Relaxed structures: amorphous SiO2/HfO2 with an oxide layer of 50% Mo and 50% V

Each slab has the added oxide between SiO2 below and HfO2 above. Learned potentials melted, quenched and relaxed it. DFT then relaxed only its middle, for up to 12 steps.

A slab (Hf24Mo4O118Si24V4), relaxed in r2SCAN:
174
Lattice="10.5 0 0 0 10.5 0 0 0 30" pbc="T T F"
O 4.412 6.795 5.056
O 7.144 5.593 5.157
O 6.762 8.245 5.196
O 9.366 8.758 5.204
O 7.743 0.365 5.39
O 1.712 7.989 5.386
O 9.973 4.476 5.639
O 1.966 5.513 5.592
Si 6.051 6.814 5.571
Si 2.872 6.86 5.777
Si 7.913 9.271 5.785
O 7.751 3.126 5.935
Si 8.308 4.665 5.961
Si 0.274 8.526 6.024
O 5.55 1.588 6.066
Si 7.18 1.645 6.265
Si 0.908 4.649 6.498
O 0.64 10.018 6.515
O 3.124 0.401 6.617
O 1.903 3.441 7.021
Si 4.538 0.977 7.184
O 5.881 6.712 7.183
O 10.245 7.582 7.224
O 8.402 5.485 7.358
O 3.268 7.054 7.354
O 7.734 9.245 7.433
Si 1.796 0.036 7.486
O 4.245 4.676 7.559
O 7.498 1.3 7.843
O 0.429 5.288 7.93
Si 4.544 6.226 7.941
Si 3.195 3.532 8.033
Si 9.655 6.299 8.009
O 5.365 10.351 8.034
O 4.045 2.17 8.142
O 1.057 1.199 8.381
Si 6.973 10.341 8.392
O 2.264 9.379 8.532
O 9.144 7 9.341
O 4.808 6.104 9.541
O 2.899 3.816 9.598
O 9.751 2.761 9.723
Si 0.385 1.559 9.858
O 7.352 10.114 9.899
Si 2.38 8.976 10.096
O 3.741 8.147 10.328
O 8.112 4.994 10.488
O 1.068 8.125 10.565
O 10.28 0.294 10.695
Si 8.315 6.62 10.672
Si 9.389 3.98 10.758
O 0.223 4.921 10.841
Si 3.989 6.631 10.832
O 4.222 1.756 10.856
O 1.524 2.112 10.867
Si 2.967 2.826 10.875
O 7.139 7.7 10.951
O 2.488 6.057 11.081
O 2.654 10.18 11.144
Si 7.183 9.318 11.298
Mo 0.737 6.576 11.598
V 4.219 0.251 11.796
O 9.378 6.876 11.863
O 5.736 9.79 11.858
O 9.091 3.385 12.212
O 8.447 9.74 12.211
O 3.153 3.588 12.266
O 4.723 6.405 12.255
Si 9.96 10.38 12.277
O 0.468 9.385 13.037
O 10.043 1.224 13.202
O 3.889 0.632 13.281
O 0.96 6.643 13.259
Si 9.973 2.798 13.42
O 0.862 3.621 13.569
Si 2.475 3.856 13.698
Si 3.975 6.576 13.722
O 3.195 7.978 13.69
O 2.983 5.333 14.091
Hf 1.695 8.976 14.597
O 7.366 0.85 14.727
O 9.061 3.168 14.732
O 2.978 2.812 14.826
O 5.133 6.469 14.871
O 6.926 8.54 14.913
O 1.976 0.318 15.207
O 7.986 5.895 15.151
V 6.63 7.051 15.562
Mo 8.853 4.503 15.952
Mo 7.344 10.309 16.044
O 0.58 8.214 16.082
O 3.166 8.636 16.219
O 8.95 9.463 16.215
Mo 2.242 1.884 16.271
O 0.613 2.252 16.384
O 10.359 5.012 16.469
O 5.537 9.937 16.634
O 6.596 7.182 17.197
O 7.865 3.92 17.285
V 3.975 9.563 17.293
O 3.115 0.517 17.47
O 7.644 0.842 17.451
O 2.938 3.091 17.487
V 10.055 8.557 17.458
O 9.131 7.228 17.818
O 0.96 8.471 18.749
O 9.412 9.758 18.715
O 3.961 8.602 18.784
O 1.134 2.174 19.139
O 6.208 5.437 19.106
O 1.055 5.584 19.142
O 3.538 5.562 19.111
O 6.15 1.937 19.2
Hf 2.203 3.838 19.246
Hf 7.307 3.656 19.322
Hf 7.521 7.043 19.327
O 6.735 9.002 19.332
Hf 7.72 0.383 19.52
Hf 2.465 7.204 19.457
O 8.734 2.307 19.724
O 8.637 5.135 19.8
O 3.946 0.15 20.549
O 9.141 7.487 20.545
Hf 10.408 9.134 20.545
O 3.727 3.506 20.562
Hf 4.912 5.466 20.649
Hf 5.084 9.018 20.64
Hf 10.491 1.836 20.658
Hf 10.294 5.708 20.683
Hf 4.893 1.826 20.751
O 3.853 7.314 20.941
O 9.111 0.158 20.961
O 1.135 0.182 21.136
O 0.838 3.816 21.094
O 6.308 3.773 21.137
O 6.372 7.109 21.075
O 1.171 7.321 21.108
O 6.401 0.268 21.179
O 5.194 1.996 22.798
O 10.448 1.995 22.774
O 5.193 5.496 22.796
O 10.447 5.494 22.773
O 5.193 8.995 22.797
O 10.446 8.994 22.774
O 2.476 1.988 22.983
O 7.721 1.998 22.981
O 2.475 5.49 22.98
O 7.72 5.495 22.982
O 2.476 8.991 22.983
O 7.718 8.996 22.984
Hf 1.362 0.24 23.262
Hf 6.606 0.246 23.279
Hf 1.361 3.74 23.259
Hf 6.606 3.745 23.279
Hf 1.361 7.241 23.259
Hf 6.606 7.244 23.279
Hf 3.941 1.989 24.381
Hf 9.198 1.995 24.361
Hf 3.94 5.49 24.378
Hf 9.198 5.494 24.361
Hf 3.942 8.989 24.38
Hf 9.197 8.994 24.361
O 10.489 0.244 24.729
O 10.492 3.741 24.729
O 10.491 7.245 24.728
O 2.793 0.239 24.802
O 5.236 0.243 24.753
O 8.05 0.247 24.796
O 2.793 3.74 24.796
O 5.237 3.743 24.755
O 8.052 3.746 24.797
O 2.793 7.239 24.797
O 5.237 7.241 24.754
O 8.051 7.244 24.796

A slab (Hf24Mo4O118Si24V4), relaxed in r2SCAN:
174
Lattice="10.5 0 0 0 10.5 0 0 0 30" pbc="T T F"
O 4.008 6.889 5.024
O 0.987 2.714 5.162
O 1.86 5.415 5.15
O 1.375 8.033 5.208
O 0.278 0.039 5.354
O 5.607 4.732 5.394
O 6.736 7.254 5.409
Si 2.464 6.873 5.62
O 9.162 8.438 5.562
O 5.872 1.86 5.745
Si 5.41 6.345 5.718
Si 0.933 4.253 5.783
O 9.908 4.815 5.889
Si 0.179 8.973 5.861
Si 1.073 1.298 6.013
O 6.916 9.828 6.007
O 2.594 0.757 6.235
Si 6.163 3.413 6.211
O 7.766 3.491 6.23
Si 7.649 8.38 6.199
Si 6.219 0.589 6.742
Si 8.824 4.387 7.029
O 2.664 7.051 7.24
O 1.383 4.031 7.313
O 5.21 6.527 7.316
O 4.829 0.07 7.438
O 0.527 1.597 7.543
O 0.377 8.959 7.459
Si 3.307 0.58 7.69
O 5.564 3.476 7.712
O 8.032 5.595 7.709
O 7.77 8.082 7.81
O 7.292 1.156 7.854
Si 3.836 6.4 8.168
O 3.392 2.081 8.312
Si 0.557 3.048 8.292
O 9.531 3.603 8.27
O 3.46 4.846 8.29
Si 4.21 3.451 8.576
Si 8.09 6.794 8.729
O 2.446 10.055 8.652
Si 0.713 9.739 8.832
O 9.786 0.159 9.088
Si 8.227 0.758 9.18
O 9.542 6.817 9.437
O 4.246 7.082 9.58
O 1.015 2.932 9.814
O 6.909 6.486 9.751
O 8.17 2.163 10.013
O 7.408 10.152 10.049
O 0.677 8.753 10.123
O 4.443 3.595 10.196
Si 5.58 6.93 10.525
Si 10.133 7.646 10.713
O 6.002 8.299 11.241
O 8.787 8.31 11.35
Si 7.396 9.14 11.313
Si 0.825 2.69 11.414
Si 4.15 4.602 11.452
O 2.747 5.413 11.465
Si 8.453 2.573 11.551
O 5.286 5.74 11.58
O 0.426 6.691 11.749
O 2.134 1.824 11.829
O 9.944 1.944 11.812
O 8.433 4.153 12.01
O 0.729 4.083 12.192
O 7.291 1.947 12.444
Si 1.405 5.544 12.398
O 4.902 0.853 12.485
O 7.226 9.911 12.711
V 3.576 1.984 12.841
O 4.19 3.631 12.76
Si 6.433 0.76 13.075
V 8.229 4.811 13.682
O 7.258 6.199 13.872
O 1.667 5.718 13.975
O 9.242 8.213 14.032
O 3.124 1.851 14.34
O 7.356 3.636 14.502
O 9.627 5.01 14.621
O 6.334 0.884 14.668
O 5.461 8.69 15.093
O 0.894 9.323 15.175
Hf 6.219 6.952 15.532
O 5.655 4.966 15.722
Mo 9.431 8.352 15.682
Hf 0.845 5.362 15.832
Hf 5.406 10.386 16.039
O 3.441 0.129 16.172
Mo 6.538 3.476 16.322
O 7.925 7.497 16.324
O 9.02 10.013 16.294
O 0.093 7.101 16.398
O 8.054 2.33 16.524
Mo 1.977 9.634 16.513
O 5.292 2.329 16.659
O 2.775 5.507 16.734
O 2.57 8.127 17.058
O 0.429 4.133 17.318
O 5.088 7.073 17.267
Hf 8.392 0.86 17.717
O 6.551 10.361 17.67
O 0.908 10.485 17.671
O 6.902 4.253 17.908
V 3.732 6.274 17.884
O 4.499 5.06 18.998
O 9.663 1.888 19.051
O 4.227 9.488 19.135
O 7.116 1.779 19.199
O 9.11 9.743 19.224
O 1.678 2.074 19.323
Hf 0.49 3.74 19.301
O 2.859 6.895 19.257
O 0.285 5.905 19.411
O 4.565 1.929 19.488
Hf 5.874 3.537 19.555
Hf 5.678 0.201 19.679
Hf 0.622 0.358 19.698
O 1.295 8.862 19.695
V 0.693 7.29 20.248
O 7.025 8.427 20.273
O 2.118 4.12 20.541
Hf 3.071 2.213 20.828
Hf 3.254 9.007 20.788
Hf 8.47 2.203 20.874
O 7.2 3.695 20.919
Hf 3.485 5.627 20.855
Mo 8.391 9.255 20.852
O 2.154 0.344 21.016
O 7.329 0.26 21.139
O 9.965 3.522 21.087
O 9.729 7.769 21.14
O 9.85 0.359 21.329
O 4.548 3.832 21.274
O 4.461 7.368 21.334
O 4.625 0.119 21.376
O 1.823 7.027 21.45
O 3.376 2.065 22.968
O 8.626 2.068 22.957
O 3.376 5.564 22.968
O 8.63 5.57 22.954
O 3.372 9.072 22.969
O 8.626 9.079 22.954
O 0.658 2.069 23.16
O 5.904 2.066 23.162
O 0.658 5.566 23.156
O 5.904 5.569 23.154
O 0.655 9.071 23.161
O 5.902 9.069 23.155
Hf 10.041 0.321 23.442
Hf 4.79 3.817 23.448
Hf 10.043 3.817 23.439
Hf 4.789 7.318 23.449
Hf 10.045 7.318 23.437
Hf 4.787 0.318 23.451
Hf 7.381 2.067 24.545
Hf 7.38 5.569 24.539
Hf 7.379 9.069 24.54
Hf 2.127 2.066 24.554
Hf 2.127 5.564 24.552
Hf 2.126 9.068 24.555
O 3.423 0.317 24.93
O 8.675 0.321 24.917
O 3.424 3.813 24.924
O 8.674 3.82 24.91
O 3.424 7.316 24.924
O 8.677 7.321 24.907
O 0.98 0.319 24.975
O 6.234 0.316 24.973
O 0.979 3.818 24.975
O 6.235 3.821 24.97
O 0.982 7.315 24.97
O 6.236 7.32 24.968

A slab (Hf24Mo4O118Si24V4), relaxed in r2SCAN:
174
Lattice="10.5 0 0 0 10.5 0 0 0 31" pbc="T T F"
O 7.545 0.778 5.498
O 10.329 0.141 5.614
O 1.851 8.677 5.726
O 4.796 1.503 5.842
O 2.401 5.958 5.944
O 2.276 0.732 5.992
O 6.737 3.185 6.01
Si 8.825 0.057 6.227
O 4.416 7.71 6.228
O 8.548 8.969 6.222
Si 6.364 1.635 6.255
Si 1.202 10.078 6.32
O 6.147 5.694 6.422
Si 2.773 7.508 6.38
O 2.776 3.269 6.502
Si 3.366 1.736 6.609
Si 2.027 4.667 6.912
O 0.393 4.509 6.958
Si 6.69 4.343 7.123
O 9.346 6.672 7.163
Si 5.548 6.995 7.184
Si 8.456 7.984 7.488
O 8.212 4.478 7.666
O 6.854 7.806 7.696
O 8.913 0.657 7.759
O 6.475 1.238 7.838
Si 9.656 5.201 7.774
O 0.888 9.844 7.91
O 2.497 7.604 7.979
O 3.584 1.217 8.125
O 5.593 3.934 8.265
O 2.55 5.073 8.4
O 4.798 6.534 8.544
Si 7.773 1.135 8.821
O 9.142 8.653 8.792
Si 3.217 6.475 8.89
Si 0.05 9.358 9.212
O 10.115 5.268 9.321
O 8.241 2.535 9.494
Si 3.927 1.058 9.672
Si 5.302 3.684 9.844
O 7.427 0.201 10.098
O 5.133 2.079 10.068
O 0.838 8.27 10.135
O 4.379 10.092 10.238
O 10.276 0.076 10.268
O 3.068 6.821 10.421
O 2.561 1.432 10.467
O 3.933 4.247 10.477
O 6.609 4.306 10.59
Si 7.857 3.309 10.882
Si 10.361 5.034 10.899
O 1.358 4.486 11.2
O 9.187 4.04 11.432
Si 7.322 0.622 11.681
Si 2.887 4.276 11.735
O 10.202 6.444 11.678
Si 0.564 7.808 11.677
Si 4.59 9.809 11.847
Si 10.208 0.028 11.904
O 7.209 2.226 11.892
Si 3.31 7.063 11.991
Si 2.424 1.383 12.09
O 4.432 8.22 12.2
O 6.082 10.281 12.286
O 8.732 0.376 12.431
O 10.32 9.006 12.431
O 0.893 0.991 12.473
O 1.916 7.642 12.538
O 3.465 0.23 12.607
O 2.856 2.882 12.58
O 3.442 5.557 12.607
O 5.896 6.908 15.003
O 6.179 0.862 15.086
O 3.83 4.832 15.495
O 0.986 5.418 15.75
O 8.432 6.5 15.755
O 0.378 0.036 15.855
O 0.091 7.811 16.047
O 2.036 2.285 16.103
O 8.136 9.191 16.168
Mo 6.862 7.406 16.267
Mo 2.736 5.692 16.427
Mo 6.898 0.322 16.496
V 9.875 5.718 16.464
V 9.952 9.218 16.548
O 3.332 7.379 16.665
O 5.815 9.015 16.689
O 9.275 4.109 16.775
O 8.245 1.498 16.85
Mo 1.554 0.981 17.034
O 2.874 10.171 17.031
O 6.762 3.59 17.612
O 6.41 6.517 17.72
O 5.907 0.843 17.87
V 8.229 3.143 17.933
Hf 4.154 8.792 17.939
O 9.989 6.218 17.997
O 2.824 5.087 18.056
O 0.175 1.516 18.157
O 10.135 9.387 18.199
O 2.556 1.472 18.732
O 8.05 1.874 19.413
O 8.55 4.304 19.401
O 4.382 7.084 19.399
O 5.544 9.297 19.397
O 3.155 9.43 19.578
Hf 9.734 0.504 19.778
O 1.205 7.164 19.773
O 8.098 9.809 19.756
O 1.076 4.613 19.865
O 8.095 6.883 19.922
Hf 6.436 0.551 19.976
O 4.658 4.526 19.978
Hf 6.207 6.034 19.956
Hf 2.823 5.838 20.108
Hf 9.975 6.013 20.094
V 2.795 0.655 20.16
O 4.536 1.211 20.291
O 1.1 10.461 20.255
O 9.941 2.142 21.086
Hf 8.135 3.312 21.199
Hf 4.534 8.641 21.17
O 2.6 2.1 21.343
Hf 4.554 3.074 21.322
Hf 8.1 8.466 21.3
Hf 1.217 8.608 21.266
O 6.448 2.202 21.377
Hf 1.018 3.353 21.366
O 6.147 7.381 21.402
O 2.935 7.364 21.546
O 9.95 7.46 21.523
O 6.665 4.763 21.573
O 9.802 4.684 21.749
O 6.361 9.924 21.742
O 9.724 9.915 21.687
O 2.845 4.594 21.77
O 2.953 9.963 21.844
O 1.12 3.527 23.397
O 4.621 3.527 23.395
O 8.124 3.529 23.393
O 1.113 8.778 23.39
O 4.622 8.777 23.39
O 8.133 8.779 23.39
O 1.121 0.806 23.584
O 4.622 0.802 23.585
O 8.123 0.805 23.581
O 1.119 6.053 23.586
O 4.62 6.052 23.587
O 8.121 6.055 23.582
Hf 2.868 4.938 23.88
Hf 6.371 4.939 23.877
Hf 9.869 4.936 23.877
Hf 2.869 10.191 23.873
Hf 6.374 10.19 23.871
Hf 9.872 10.186 23.875
Hf 1.12 2.272 24.979
Hf 4.622 2.274 24.976
Hf 8.123 2.272 24.975
Hf 1.118 7.525 24.974
Hf 4.621 7.524 24.973
Hf 8.123 7.524 24.973
O 6.373 3.566 25.348
O 2.867 8.818 25.341
O 6.374 8.817 25.341
O 2.871 1.125 25.4
O 6.372 1.125 25.399
O 9.871 1.121 25.402
O 2.871 3.567 25.352
O 9.867 3.564 25.351
O 2.869 6.378 25.402
O 6.371 6.377 25.4
O 9.868 6.373 25.402
O 9.872 8.816 25.352

A slab (Hf24Mo4O118Si24V4), relaxed in r2SCAN:
174
Lattice="10.5 0 0 0 10.5 0 0 0 30" pbc="T T F"
O 6.318 6.711 5.033
O 3.939 5.173 5.056
O 8.316 8.392 5.211
O 1.421 1.264 5.287
O 9.181 1.003 5.353
O 1.202 4.577 5.351
O 3.978 0.631 5.487
O 8.992 4.563 5.549
O 5.67 9.144 5.519
O 0.269 9.429 5.487
O 10.44 6.802 5.559
O 6.534 1.057 5.712
Si 5.37 5.598 5.724
Si 6.825 8.054 5.794
Si 0.126 0.5 5.87
O 6.305 4.277 5.881
Si 2.709 4.539 5.943
Si 9.786 8.22 5.918
Si 10.389 5.257 6.032
Si 5.329 0.082 6.162
Si 2.78 1.459 6.156
O 3.137 3.019 6.241
Si 7.97 1.132 6.434
Si 7.769 4.099 6.539
O 8.038 2.604 7.069
O 4.993 6.322 7.125
O 2.613 5.385 7.328
O 7.034 8.044 7.423
O 0.086 0.824 7.482
O 9.595 8.329 7.533
O 8.042 10.459 7.546
O 2.591 0.856 7.657
O 10.423 5.112 7.666
O 5.168 0.045 7.785
O 7.86 4.992 7.889
Si 8.206 8.943 8.112
Si 3.793 6.082 8.168
Si 1.27 0.757 8.584
Si 9.235 4.966 8.758
O 5.337 2.39 9.146
O 4.439 4.936 9.123
O 3.181 7.261 9.068
Si 5.145 0.772 9.252
O 1.153 2.073 9.535
O 9.455 3.506 9.452
O 1.377 9.919 9.45
O 8.353 8.973 9.718
O 9.434 0.864 9.805
Si 5.165 3.793 9.976
O 6.355 0.088 10.093
O 8.846 5.842 10.071
Si 10.153 2.275 10.15
O 3.905 0.501 10.326
O 6.594 4.341 10.497
Si 3.243 7.261 10.701
Si 9.07 10.062 10.693
O 4.768 7.589 11.034
Si 1.33 9.629 11.04
O 4.111 3.476 11.195
Si 7.731 5.311 11.184
O 2.821 5.838 11.318
O 2.256 8.37 11.317
O 10.309 9.343 11.412
Si 6.638 10.446 11.69
O 10.217 2.301 11.775
O 7.04 6.629 11.79
O 8.194 0.181 11.899
O 1.792 0.48 11.912
Si 3.208 4.5 12.126
Mo 3.838 0.694 12.253
O 5.649 1.079 12.33
Si 5.823 7.552 12.258
O 8.397 4.505 12.406
O 6.351 9.059 12.402
O 1.788 3.777 12.456
V 1.163 2.16 12.771
O 3.865 9.711 13.005
O 3.289 1.917 13.485
O 4.04 4.728 13.466
O 5.123 7.104 13.62
O 10.42 8.073 14.03
O 6.363 3.202 14.128
V 7.831 4.156 14.107
O 0.652 1.987 14.23
Hf 4.475 3.206 14.84
O 7.546 5.514 15.016
O 2.649 6.27 15.043
V 4.302 6.351 15.017
O 8.993 3.508 15.08
V 10.158 7.97 15.584
O 4.885 4.963 15.938
O 8.571 8.562 15.943
O 2.787 3.671 16.02
O 10.259 6.27 16.09
O 4.661 7.547 16.228
O 4.958 2.281 16.513
O 0.958 8.918 16.457
Hf 1.499 5.109 16.62
Hf 8.6 4.853 16.898
O 6.907 10.218 17.159
O 10.444 3.989 17.263
O 7.388 6.678 17.312
O 7.449 3.353 17.375
Mo 7.434 8.459 17.567
O 1.862 0.781 17.695
O 2.363 6.561 17.662
Hf 6.544 1.66 17.803
Hf 3.976 3.694 17.856
Mo 1.661 9.637 17.997
Hf 4.152 7.235 18.11
O 2.138 4.13 18.466
O 3.266 9.02 18.529
O 8.713 8.575 18.708
O 4.708 5.376 18.835
O 5.867 8.356 18.751
O 4.898 2.347 18.992
O 9.172 5.199 18.967
O 0.515 9.329 19.298
O 0.038 1.848 19.417
Hf 0.266 3.797 19.352
O 7.195 1.443 19.601
O 6.903 6.703 20.712
Hf 9.453 8.986 20.689
O 2.202 0.468 20.786
O 1.674 3.17 20.837
O 6.911 4.036 20.761
Hf 8.446 5.399 20.815
O 7.598 9.439 20.78
Hf 5.821 2.097 20.858
Hf 5.346 5.402 20.865
Hf 5.789 8.844 20.875
Mo 0.942 1.56 21.024
O 5.007 0.182 21.238
O 9.728 3.86 21.23
O 4.454 7.239 21.249
O 9.573 7.122 21.328
O 9.949 0.291 21.425
O 4.486 3.629 21.385
O 0.576 1.916 22.996
O 5.826 1.917 22.998
O 0.576 5.426 22.994
O 5.826 5.422 22.998
O 0.578 8.924 22.995
O 5.827 8.923 22.998
O 3.299 1.927 23.192
O 8.548 1.927 23.192
O 3.299 5.426 23.193
O 8.547 5.426 23.19
O 3.299 8.925 23.191
O 8.55 8.925 23.191
Hf 4.415 0.176 23.481
Hf 9.665 0.176 23.479
Hf 4.413 3.676 23.484
Hf 9.662 3.678 23.481
Hf 4.414 7.177 23.481
Hf 9.664 7.176 23.479
Hf 1.828 1.923 24.58
Hf 7.079 1.923 24.582
Hf 1.827 5.425 24.58
Hf 7.079 5.425 24.582
Hf 1.828 8.924 24.58
Hf 7.08 8.924 24.581
O 0.535 0.175 24.952
O 2.976 0.175 25.005
O 5.786 0.176 24.954
O 8.227 0.175 25.004
O 0.536 3.677 24.95
O 2.976 3.675 25.008
O 5.786 3.675 24.956
O 8.227 3.677 25.008
O 0.535 7.177 24.952
O 2.976 7.175 25.006
O 5.786 7.179 24.954
O 8.227 7.173 25.006

A slab (Hf24Mo4O118Si24V4), relaxed in r2SCAN:
174
Lattice="10.5 0 0 0 10.5 0 0 0 31" pbc="T T F"
O 1.486 5.811 5.351
O 1.448 0.438 5.645
O 2.027 2.975 5.607
O 0.643 8.482 5.708
O 9.312 0.175 6.026
O 3.98 1.221 6.023
O 10.128 4.132 6.104
Si 1.259 4.335 6.065
O 6.756 0.891 6.188
Si 2.407 1.551 6.341
Si 1.515 7.2 6.261
O 5.111 9.277 6.269
Si 0.287 9.986 6.267
O 3.102 7.544 6.474
Si 5.26 0.381 6.593
Si 8.188 0.898 7
Si 4.492 8.036 7.152
O 8.543 2.497 7.327
O 7.865 5.227 7.281
O 5.612 6.841 7.348
Si 9.067 4.085 7.36
O 1.867 4.511 7.568
O 0.76 6.857 7.667
O 0.387 9.993 7.891
O 2.063 1.444 7.971
Si 6.961 6.324 8.146
O 5.217 0.581 8.194
O 8.077 10.421 8.345
Si 0.943 5.465 8.488
O 10.018 4.666 8.611
O 7.754 7.709 8.579
O 4.125 8.691 8.609
Si 0.948 0.635 8.892
Si 7.733 9.155 9.292
Si 4.861 9.972 9.302
O 10.416 1.734 9.54
O 6.59 5.473 9.465
O 1.489 5.814 9.94
O 6.262 9.39 9.903
O 1.481 10.195 10.117
O 4.06 6.369 10.314
O 8.84 9.014 10.447
O 4.163 0.208 10.537
V 5.59 5.731 10.881
Si 10.458 2.528 10.974
Si 2.583 6.329 10.999
O 1.428 3.151 11.084
O 9.391 3.714 11.343
O 2.243 7.86 11.417
Si 1.614 9.377 11.527
O 5.446 4.351 11.617
Si 3.832 0.729 12.037
O 3.635 2.346 12.009
O 6.306 6.903 11.988
Si 9.105 9.016 12.026
O 2.728 5.131 12.114
O 10.246 1.436 12.162
Si 2.515 3.506 12.225
O 0.188 9.155 12.249
O 2.52 10.352 12.46
O 8.286 10.28 12.642
O 8.637 7.692 12.822
Si 8.851 3.875 12.896
O 4.981 0.385 13.114
O 7.922 5.164 13.078
Si 8.999 1.14 13.164
O 8.062 2.471 13.181
Si 7.42 6.69 13.155
O 2.027 3.253 13.752
O 10.066 3.997 13.973
O 4.675 8.656 14.496
O 6.771 7.024 14.596
Si 5.049 10.255 14.61
O 9.467 0.824 14.67
V 0.954 3.641 15.081
O 6.601 10.337 15.127
Si 5.328 7.385 15.263
O 1.549 7.746 15.307
O 4.42 6.078 15.442
O 4.09 0.55 15.631
O 1.786 4.901 15.787
Hf 8.369 10.287 15.876
O 1.287 2.28 16.033
O 9.52 8.7 16.09
O 1.433 10.118 16.53
O 9.86 4.069 16.618
Mo 0.753 8.422 16.619
O 5.638 8.005 16.785
Hf 2.698 1.135 16.944
Hf 3.461 5.225 16.989
O 8.63 1.237 17.325
O 3.831 3.16 17.265
O 7.146 3.389 17.366
O 0.462 6.797 17.585
O 3.206 7.306 17.551
Mo 8.672 4.186 17.86
O 7.407 9.53 17.918
O 5.207 5.343 18.145
O 8.102 5.83 18.105
V 4.479 8.281 18.057
O 3.832 9.802 18.167
Hf 5.418 3.369 18.556
O 1.204 8.748 18.637
Mo 7.694 0.547 18.687
O 2.248 5.333 18.739
O 2.069 1.233 18.846
O 6.164 1.408 18.966
V 1.401 6.767 19.121
O 9.227 3.604 19.484
Hf 6.626 6.236 19.642
O 5.171 7.743 19.624
O 8.809 0.402 20.031
O 4.017 3.506 20.064
O 6.51 4.197 20.143
O 8.047 7.448 20.216
Hf 2.082 9.706 20.201
O 0.24 6.368 20.277
O 2.654 7.657 20.278
O 3.835 0.586 20.439
Hf 2.325 2.404 20.537
O 0.987 3.676 21.145
O 1.212 0.831 21.235
O 0.404 9.018 21.201
Hf 9.638 3.911 21.534
O 5.781 6.084 21.514
Hf 9.461 7.523 21.529
O 6.034 9.835 21.514
Hf 4.186 7.373 21.617
Hf 4.979 4.116 21.721
Hf 9.865 0.276 21.776
Mo 4.934 0.582 21.856
O 5.882 2.099 21.863
O 8.938 2.162 22.141
O 3.442 5.603 22.17
O 8.828 5.647 22.168
O 3.449 9.274 22.155
O 3.4 2.327 22.26
O 8.626 9.245 22.263
O 4.622 0.456 23.829
O 9.869 0.466 23.817
O 4.626 3.958 23.826
O 9.871 3.963 23.82
O 4.626 7.451 23.832
O 9.873 7.46 23.821
O 2.095 0.451 24.013
O 7.342 0.466 24.02
O 2.096 3.951 24.015
O 7.344 3.968 24.025
O 2.1 7.45 24.02
O 7.344 7.463 24.024
Hf 3.212 2.203 24.306
Hf 8.457 2.215 24.305
Hf 3.214 5.699 24.31
Hf 8.459 5.714 24.309
Hf 3.212 9.202 24.311
Hf 8.457 9.215 24.304
Hf 0.622 0.453 25.401
Hf 5.873 0.461 25.414
Hf 0.623 3.951 25.404
Hf 5.873 3.961 25.416
Hf 0.624 7.452 25.405
Hf 5.875 7.458 25.419
O 1.771 2.2 25.827
O 4.579 2.211 25.783
O 7.022 2.212 25.836
O 9.83 2.211 25.777
O 1.768 5.698 25.828
O 4.576 5.703 25.791
O 7.021 5.715 25.842
O 9.828 5.709 25.783
O 1.767 9.201 25.828
O 4.576 9.208 25.79
O 7.019 9.212 25.833
O 9.826 9.215 25.775
